Relaxed crystal structures

AgAsSe2 (Cc), relaxed in r2SCAN+rVV10:
{"group": "Cc", "cell": {"a": 12.915, "b": 5.537, "c": 5.577, "beta": 113.27}, "sites": [["Ag", "4a", 0.248, 0.2687, 0.685], ["As", "4a", 0.0066, 0.2193, -0.0329], ["Se", "4a", -0.0272, 0.2217, 0.3846], ["Se", "4a", 0.2038, 0.2346, 0.1347]]}

LiAsTe2 (C2/c), relaxed in r2SCAN+rVV10:
{"group": "C2/c", "cell": {"a": 8.171, "b": 8.549, "c": 7.269, "beta": 123.34}, "sites": [["Li", "4e", 0, 0.1296, 0.25], ["As", "4e", 0, 0.5833, 0.25], ["Te", "8f", 0.2407, 0.3883, 0.234]]}

LiTaMnAs (F-43m), relaxed in r2SCAN:
{"group": "F-43m", "cell": {"a": 5.875}, "sites": [["As", "4a", 0, 0, 0], ["Ta", "4b", 0.5, 0.5, 0.5], ["Mn", "4c", 0.25, 0.25, 0.25], ["Li", "4d", 0.75, 0.75, 0.75]]}

NaAgAs2Te4 (R-3m), relaxed in r2SCAN+rVV10:
{"group": "R-3m", "cell": {"a": 4.158, "c": 42.85}, "sites": [["Na", "3a", 0, 0, 0], ["Ag", "3b", 0, 0, 0.5], ["As", "6c", 0, 0, 0.246], ["Te", "6c", 0, 0, 0.3829], ["Te", "6c", 0, 0, 0.1261]]}

NaAgAs2Te4 (C2/m), relaxed in r2SCAN+rVV10:
{"group": "C2/m", "cell": {"a": 7.445, "b": 4.175, "c": 14.451, "beta": 102.75}, "sites": [["Na", "2a", 0, 0, 0], ["Ag", "2d", 0, 0.5, 0.5], ["As", "4i", 0.2655, 0, 0.7391], ["Te", "4i", 0.1593, 0, 0.3789], ["Te", "4i", 0.4021, 0, 0.1465]]}

LiAgAs2Te4 (C2/m), relaxed in r2SCAN+rVV10:
{"group": "C2/m", "cell": {"a": 7.458, "b": 4.123, "c": 13.871, "beta": 103.03}, "sites": [["Li", "2a", 0, 0, 0], ["Ag", "2d", 0, 0.5, 0.5], ["As", "4i", 0.2681, 0, 0.7506], ["Te", "4i", 0.1598, 0, 0.3731], ["Te", "4i", 0.4039, 0, 0.1269]]}

LiAuAs2Te4 (C2/m), relaxed in r2SCAN+rVV10:
{"group": "C2/m", "cell": {"a": 7.637, "b": 4.136, "c": 13.838, "beta": 105.72}, "sites": [["Li", "2a", 0, 0, 0], ["Au", "2d", 0, 0.5, 0.5], ["As", "4i", 0.2683, 0, 0.7504], ["Te", "4i", 0.1728, 0, 0.3741], ["Te", "4i", 0.409, 0, 0.1247]]}

LiAgAs2Te4 (Cm), relaxed in r2SCAN+rVV10:
{"group": "Cm", "cell": {"a": 8.296, "b": 8.124, "c": 7.36, "beta": 120.84}, "sites": [["Li", "2a", 0, 0, 0], ["Ag", "2a", 0.4843, 0, 0.9731], ["As", "4b", 0.44, 0.2514, 0.454], ["Te", "2a", 0.2605, 0, 0.5274], ["Te", "2a", 0.7631, 0, 0.541], ["Te", "4b", 0.2714, 0.2522, 0.0464]]}

LiAgAs2Te4 (P21/m), relaxed in r2SCAN+rVV10:
{"group": "P2_1/m", "cell": {"a": 6.672, "b": 4.183, "c": 16.599, "beta": 88.35}, "sites": [["Li", "2e", 0.731, 0.75, 0.1776], ["Ag", "2e", 0.275, 0.75, 0.3165], ["As", "2e", 0.2594, 0.25, 0.0589], ["As", "2e", 0.7619, 0.25, 0.4456], ["Te", "2e", 0.644, 0.25, 0.0805], ["Te", "2e", 0.1532, 0.25, 0.4202], ["Te", "2e", 0.1474, 0.75, 0.161], ["Te", "2e", 0.6828, 0.75, 0.3419]]}
